Relaxed structures: Pm-3m TaIr3(110) on P42/mnm SnO2(110)

3 cells of TaIr3(110) on 3 of SnO2(110), with [1-11] along [1-10]; the film is strained by +1.0% and −0.2% in the plane and +0.0% along its normal. The learned potential PET-MAD placed the film on the substrate, for up to three pairs of terminations. DFT then relaxed up to 6 Å on each side of the interface, with the rest of the substrate held and the rest of the film rigid, and the same atoms of each slab alone.

The interface (45 Ir, 72 O, 36 Sn and 15 Ta atoms), relaxed in r2SCAN+rVV10:
168
Lattice="0 6.7203 0 -9.6145 0 0 0 0 46.08" pbc="T T F"
O -6.411 0 6.511
O -3.206 0 6.511
O -0.001 0 6.511
O -8.012 2.111 7.684
O -4.807 2.111 7.684
O -1.602 2.111 7.684
O -8.013 4.6 7.681
O -4.808 4.6 7.681
O -1.603 4.6 7.681
Sn -8.012 6.716 7.676
Sn -4.808 6.716 7.676
Sn -1.603 6.716 7.676
Sn -6.411 3.356 7.946
Sn -3.206 3.356 7.946
Sn -0.001 3.356 7.946
O -9.613 6.716 9.124
O -6.408 6.716 9.124
O -3.203 6.716 9.124
O -6.41 3.359 9.939
O -3.205 3.359 9.939
O -0.001 3.359 9.939
O -8.012 1.313 11.217
O -4.807 1.313 11.217
O -1.602 1.313 11.217
O -8.012 5.403 11.218
O -4.807 5.403 11.218
O -1.603 5.403 11.218
Sn -6.41 6.718 11.17
Sn -3.205 6.718 11.17
Sn 0 6.718 11.17
Sn -8.012 3.358 11.259
Sn -4.808 3.358 11.259
Sn -1.603 3.358 11.259
O -6.41 3.36 12.516
O -3.205 3.36 12.516
O 0 3.36 12.516
O -6.41 0 13.264
O -3.205 0 13.264
O 0 0 13.264
Sn -8.012 0 14.57
Sn -4.807 0 14.57
Sn -1.602 0 14.57
O -8.012 2.054 14.57
O -4.807 2.054 14.57
O -1.602 2.054 14.57
Sn -6.41 3.36 14.57
Sn -3.205 3.36 14.57
Sn 0 3.36 14.57
O -8.012 4.666 14.57
O -4.807 4.666 14.57
O -1.602 4.666 14.57
O -6.41 0 15.876
O -3.205 0 15.876
O 0 0 15.876
O -6.41 3.36 16.624
O -3.205 3.36 16.624
O 0 3.36 16.624
Sn -6.41 0 17.93
Sn -3.205 0 17.93
Sn 0 0 17.93
O -8.012 1.306 17.93
O -4.807 1.306 17.93
O -1.602 1.306 17.93
Sn -8.012 3.36 17.93
Sn -4.807 3.36 17.93
Sn -1.602 3.36 17.93
O -8.012 5.414 17.93
O -4.807 5.414 17.93
O -1.602 5.414 17.93
O -6.41 3.36 19.236
O -3.205 3.36 19.236
O 0 3.36 19.236
O -6.41 0 19.984
O -3.205 0 19.984
O 0 0 19.984
O -1.598 2.058 21.229
Sn -6.414 3.362 21.203
Sn -8.014 0.014 21.344
Sn -4.812 0.022 21.307
Sn -1.594 0.009 21.284
O -8.041 2.071 21.259
O -4.776 2.082 21.266
Sn -3.174 3.362 21.276
Sn -0.02 3.352 21.319
O -8.033 4.667 21.336
O -1.593 4.674 21.307
O -4.79 4.667 21.358
O -6.398 0.146 22.606
O -3.178 0.064 22.598
O -0.04 0.094 22.656
O -6.422 3.165 23.177
O -3.057 3.209 23.372
O -0.119 3.221 23.455
O -7.866 5.369 24.206
Sn -4.804 3.275 24.309
O -4.912 5.327 24.342
Sn -7.974 3.352 24.435
O -1.655 5.336 24.46
O -4.751 1.249 24.63
Sn -3.3 6.502 24.619
Sn -9.533 6.538 24.73
Sn -6.409 0.001 24.758
O -8.03 1.367 24.756
Sn -1.673 3.356 24.959
O -1.938 1.149 25.359
O -6.321 3.33 25.743
O -3.747 3.532 26.055
O -8.963 4.085 26.074
Ir -6.997 0.799 27.345
Ta -2.086 0.851 27.385
Ta -5.32 3.108 27.396
Ir -0.494 3.058 27.404
Ta -8.525 5.435 27.436
Ir -3.754 5.363 27.363
Ir -4.476 0.846 28.63
Ir -1.337 5.373 28.616
Ir -9.374 0.899 28.733
Ir -6.115 5.326 28.67
Ir -7.74 3.051 28.756
Ir -2.856 3.103 28.76
Ta -6.905 0.855 30.051
Ir -2.124 0.85 30.113
Ir -5.305 3.094 30.083
Ta -0.513 3.117 30.11
Ir -8.534 5.345 30.082
Ta -3.722 5.343 30.08
Ir -4.526 0.857 31.446
Ir -6.121 5.34 31.447
Ir -9.329 0.859 31.457
Ir -7.719 3.1 31.463
Ir -2.925 3.102 31.464
Ir -1.317 5.343 31.457
Ir -6.927 0.857 32.826
Ta -2.118 0.857 32.827
Ta -5.323 3.097 32.827
Ir -0.518 3.097 32.826
Ta -8.528 5.337 32.827
Ir -3.723 5.337 32.826
Ir -9.328 0.857 34.201
Ir -4.521 0.857 34.2
Ir -7.726 3.097 34.2
Ir -2.918 3.097 34.201
Ir -6.123 5.337 34.201
Ir -1.317 5.337 34.2
Ta -6.926 0.857 35.591
Ir -2.119 0.856 35.575
Ir -5.324 3.096 35.575
Ta -0.516 3.097 35.591
Ir -8.529 5.336 35.575
Ta -3.721 5.337 35.591
Ir -9.328 0.854 36.931
Ir -4.52 0.856 36.929
Ir -7.725 3.096 36.929
Ir -2.918 3.094 36.931
Ir -6.123 5.335 36.931
Ir -1.315 5.337 36.929
Ir -6.923 0.856 38.287
Ir -0.513 3.096 38.287
Ir -3.718 5.336 38.287
Ta -2.117 0.857 38.397
Ta -5.321 3.097 38.397
Ta -8.526 5.337 38.397
Ir -9.338 0.836 39.565
Ir -4.506 0.875 39.563
Ir -7.711 3.115 39.563
Ir -2.928 3.076 39.565
Ir -6.133 5.316 39.565
Ir -1.302 5.355 39.563

The strained slab of Pm-3m TaIr3(110) alone (45 Ir and 15 Ta atoms), relaxed in r2SCAN+rVV10:
60
Lattice="0 6.7203 0 -9.6145 0 0 0 0 25.6" pbc="T T F"
Ir -6.905 0.865 6.765
Ta -2.098 0.865 6.803
Ta -5.303 3.105 6.803
Ir -0.496 3.105 6.765
Ta -8.508 5.345 6.803
Ir -3.701 5.345 6.765
Ir -9.316 0.859 7.899
Ir -4.495 0.871 7.899
Ir -7.7 3.111 7.899
Ir -2.906 3.099 7.899
Ir -6.111 5.339 7.899
Ir -1.29 5.351 7.899
Ir -2.099 0.865 9.347
Ir -5.303 3.105 9.347
Ir -8.508 5.345 9.347
Ta -6.905 0.865 9.385
Ta -0.496 3.105 9.385
Ta -3.7 5.345 9.385
Ir -9.307 0.864 10.73
Ir -4.504 0.866 10.73
Ir -7.709 3.106 10.73
Ir -2.897 3.104 10.73
Ir -6.102 5.344 10.73
Ir -1.3 5.346 10.73
Ir -6.907 0.865 12.113
Ta -2.097 0.865 12.113
Ta -5.302 3.105 12.113
Ir -0.497 3.105 12.113
Ta -8.507 5.345 12.113
Ir -3.702 5.345 12.113
Ir -9.307 0.866 13.487
Ir -4.501 0.865 13.486
Ir -7.706 3.105 13.486
Ir -2.898 3.106 13.487
Ir -6.103 5.346 13.487
Ir -1.296 5.346 13.486
Ta -6.905 0.865 14.878
Ir -2.098 0.864 14.861
Ir -5.303 3.104 14.861
Ta -0.496 3.105 14.878
Ir -8.508 5.344 14.861
Ta -3.7 5.346 14.878
Ir -9.307 0.863 16.217
Ir -4.499 0.865 16.216
Ir -7.704 3.105 16.216
Ir -2.898 3.103 16.217
Ir -6.103 5.343 16.217
Ir -1.294 5.345 16.216
Ir -6.902 0.864 17.573
Ir -0.492 3.104 17.573
Ir -3.697 5.344 17.573
Ta -2.096 0.865 17.683
Ta -5.301 3.105 17.683
Ta -8.506 5.346 17.683
Ir -4.486 0.883 18.849
Ir -7.691 3.123 18.849
Ir -1.281 5.363 18.849
Ir -9.317 0.844 18.851
Ir -2.908 3.084 18.851
Ir -6.113 5.324 18.851

The interface (45 Ir, 72 O, 36 Sn and 15 Ta atoms), relaxed in r2SCAN+rVV10:
168
Lattice="0 6.7203 0 -9.6145 0 0 0 0 48" pbc="T T F"
O -6.411 0 7.397
O -3.206 0 7.397
O -0.001 0 7.397
O -8.012 2.111 8.57
O -4.807 2.111 8.57
O -1.602 2.111 8.57
O -8.013 4.6 8.567
O -4.808 4.6 8.567
O -1.603 4.6 8.567
Sn -8.012 6.716 8.562
Sn -4.808 6.716 8.562
Sn -1.603 6.716 8.562
Sn -6.411 3.356 8.833
Sn -3.206 3.356 8.833
Sn -0.001 3.356 8.833
O -9.613 6.716 10.01
O -6.408 6.716 10.01
O -3.203 6.716 10.01
O -6.41 3.359 10.826
O -3.205 3.359 10.826
O -0.001 3.359 10.826
O -8.012 1.313 12.103
O -4.807 1.313 12.103
O -1.602 1.313 12.103
Sn -8.012 3.358 12.145
Sn -4.808 3.358 12.145
Sn -1.603 3.358 12.145
O -8.012 5.403 12.104
O -4.807 5.403 12.104
O -1.603 5.403 12.104
Sn -6.41 6.718 12.056
Sn -3.205 6.718 12.056
Sn 0 6.718 12.056
O -6.41 3.36 13.402
O -3.205 3.36 13.402
O 0 3.36 13.402
O -6.41 0 14.15
O -3.205 0 14.15
O 0 0 14.15
Sn -8.012 0 15.456
Sn -4.807 0 15.456
Sn -1.602 0 15.456
O -8.012 2.054 15.456
O -4.807 2.054 15.456
O -1.602 2.054 15.456
Sn -6.41 3.36 15.456
Sn -3.205 3.36 15.456
Sn 0 3.36 15.456
O -8.012 4.666 15.456
O -4.807 4.666 15.456
O -1.602 4.666 15.456
O -6.41 0 16.762
O -3.205 0 16.762
O 0 0 16.762
O -6.41 3.36 17.51
O -3.205 3.36 17.51
O 0 3.36 17.51
Sn -6.41 0 18.816
Sn -3.205 0 18.816
Sn 0 0 18.816
O -8.012 1.306 18.816
O -4.807 1.306 18.816
O -1.602 1.306 18.816
Sn -8.012 3.36 18.816
Sn -4.807 3.36 18.816
Sn -1.602 3.36 18.816
O -8.012 5.414 18.816
O -4.807 5.414 18.816
O -1.602 5.414 18.816
O -6.41 3.36 20.122
O -3.205 3.36 20.122
O 0 3.36 20.122
O -6.41 0 20.87
O -3.205 0 20.87
O 0 0 20.87
Sn -9.612 3.357 22.138
Sn -3.207 3.364 22.138
Sn -8.04 0 22.17
Sn -4.779 0.001 22.17
O -8.008 2.057 22.168
O -4.809 2.059 22.176
O -1.605 2.054 22.177
Sn -6.41 3.361 22.152
O -8.01 4.662 22.176
O -4.812 4.664 22.167
O -1.6 4.666 22.176
Sn -1.602 0 22.283
O -6.41 0 23.422
O -9.588 0.001 23.574
O -3.231 6.719 23.574
O -9.605 3.354 24.164
O -6.41 3.362 24.214
O -3.215 3.37 24.164
Sn -6.41 0.002 25.402
Sn -1.603 3.362 25.41
O -4.878 1.3 25.537
Sn -4.785 3.322 25.452
Sn -8.035 3.402 25.453
O -7.943 5.424 25.538
O -1.593 1.321 25.565
O -7.939 1.36 25.57
O -4.881 5.363 25.572
O -1.614 5.403 25.567
Sn -9.61 0.012 25.784
Sn -3.211 6.712 25.785
O -3.179 3.245 26.742
O -0.026 3.478 26.743
O -6.41 3.361 26.874
Ir -8.825 0.031 28.431
Ir -3.999 6.697 28.431
Ir -7.164 2.206 28.46
Ir -2.502 2.298 28.455
Ir -0.707 4.429 28.455
Ir -5.662 4.523 28.459
Ta -1.605 0.004 29.612
Ta -4.783 2.214 29.713
Ta -8.042 4.515 29.713
Ir -6.412 0.004 29.789
Ir -0.009 2.222 29.782
Ir -3.2 4.506 29.782
Ir -7.22 2.236 31.139
Ir -2.397 2.236 31.122
Ir -5.604 4.492 31.138
Ir -0.813 4.492 31.122
Ir -8.825 -0.001 31.167
Ir -3.999 0.008 31.167
Ta -6.412 0.004 32.457
Ir -1.605 0.004 32.484
Ir -4.811 2.249 32.489
Ta -0.006 2.251 32.452
Ir -8.013 4.479 32.489
Ta -3.204 4.478 32.452
Ir -8.816 0.004 33.854
Ir -4.008 0.004 33.856
Ir -7.213 2.244 33.856
Ir -2.406 2.244 33.854
Ir -5.611 4.484 33.854
Ir -0.803 4.484 33.856
Ir -6.414 0.004 35.228
Ta -1.605 0.004 35.229
Ta -4.81 2.244 35.229
Ir -0.005 2.244 35.228
Ta -8.015 4.484 35.229
Ir -3.21 4.484 35.228
Ir -8.814 0.003 36.605
Ir -4.008 0.003 36.606
Ir -7.213 2.243 36.606
Ir -2.404 2.243 36.605
Ir -5.609 4.484 36.605
Ir -0.803 4.483 36.606
Ta -6.413 0.004 37.986
Ir -1.606 0.003 37.984
Ir -4.811 2.243 37.984
Ta -0.003 2.244 37.986
Ir -8.016 4.483 37.984
Ta -3.208 4.484 37.986
Ir -3.997 0.016 39.427
Ir -2.415 2.228 39.423
Ir -7.202 2.256 39.427
Ir -5.619 4.468 39.423
Ir -0.792 4.496 39.427
Ir -8.824 6.709 39.423
Ir -6.412 0.001 40.592
Ta -1.601 0.004 40.564
Ta -4.806 2.244 40.564
Ir -0.003 2.241 40.592
Ta -8.011 4.484 40.564
Ir -3.207 4.481 40.592

The strained slab of Pm-3m TaIr3(110) alone (45 Ir and 15 Ta atoms), relaxed in r2SCAN+rVV10:
60
Lattice="0 6.7203 0 -9.6145 0 0 0 0 25.6" pbc="T T F"
Ir -3.987 0.032 6.763
Ir -2.426 2.221 6.763
Ir -7.192 2.272 6.763
Ir -5.631 4.461 6.763
Ir -0.782 4.512 6.763
Ir -8.836 6.701 6.763
Ta -1.605 0.006 7.949
Ta -4.81 2.247 7.949
Ta -8.014 4.487 7.949
Ir -6.412 0.006 8.029
Ir -0.002 2.246 8.029
Ir -3.207 4.487 8.029
Ir -8.81 0.007 9.406
Ir -4.013 0.006 9.406
Ir -7.218 2.246 9.406
Ir -2.401 2.247 9.406
Ir -5.606 4.487 9.406
Ir -0.808 4.486 9.406
Ta -6.412 0.007 10.733
Ta -0.003 2.247 10.733
Ta -3.207 4.487 10.733
Ir -1.605 0.006 10.758
Ir -4.81 2.246 10.758
Ir -8.014 4.487 10.758
Ir -8.816 0.007 12.112
Ir -4.008 0.007 12.113
Ir -7.213 2.247 12.113
Ir -2.406 2.247 12.112
Ir -5.611 4.487 12.112
Ir -0.803 4.487 12.113
Ir -6.414 0.006 13.486
Ta -1.605 0.006 13.486
Ta -4.81 2.246 13.486
Ir -0.005 2.246 13.486
Ta -8.015 4.486 13.486
Ir -3.21 4.486 13.486
Ir -8.814 0.006 14.863
Ir -4.008 0.006 14.863
Ir -7.213 2.246 14.863
Ir -2.404 2.246 14.863
Ir -5.609 4.486 14.863
Ir -0.803 4.486 14.863
Ta -6.413 0.006 16.244
Ir -1.606 0.005 16.241
Ir -4.811 2.246 16.241
Ta -0.003 2.246 16.244
Ir -8.016 4.486 16.241
Ta -3.208 4.486 16.244
Ir -3.997 0.019 17.685
Ir -2.415 2.231 17.681
Ir -7.202 2.259 17.685
Ir -5.619 4.471 17.681
Ir -0.792 4.499 17.685
Ir -8.824 6.711 17.681
Ir -6.412 0.004 18.85
Ta -1.601 0.007 18.822
Ta -4.806 2.247 18.822
Ir -0.003 2.244 18.85
Ta -8.011 4.487 18.822
Ir -3.207 4.484 18.85
